Relaxed crystal structures

MgV2O3 (I4/mmm), relaxed in r2SCAN+U:
{"group": "I4/mmm", "cell": {"a": 3.038, "c": 12.851}, "sites": [["Mg", "2a", 0, 0, 0], ["V", "4e", 0, 0, 0.333], ["O", "2b", 0, 0, 0.5], ["O", "4e", 0, 0, 0.1629]]}

MgV2O3 (C2/m), relaxed in HSE06:
{"group": "C2/m", "cell": {"a": 12.983, "b": 3.081, "c": 2.967, "beta": 100.89}, "sites": [["Mg", "2a", 0, 0, 0], ["V", "4i", 0.3315, 0, 0.3603], ["O", "2d", 0, 0.5, 0.5], ["O", "4i", 0.1634, 0, 0.138]]}
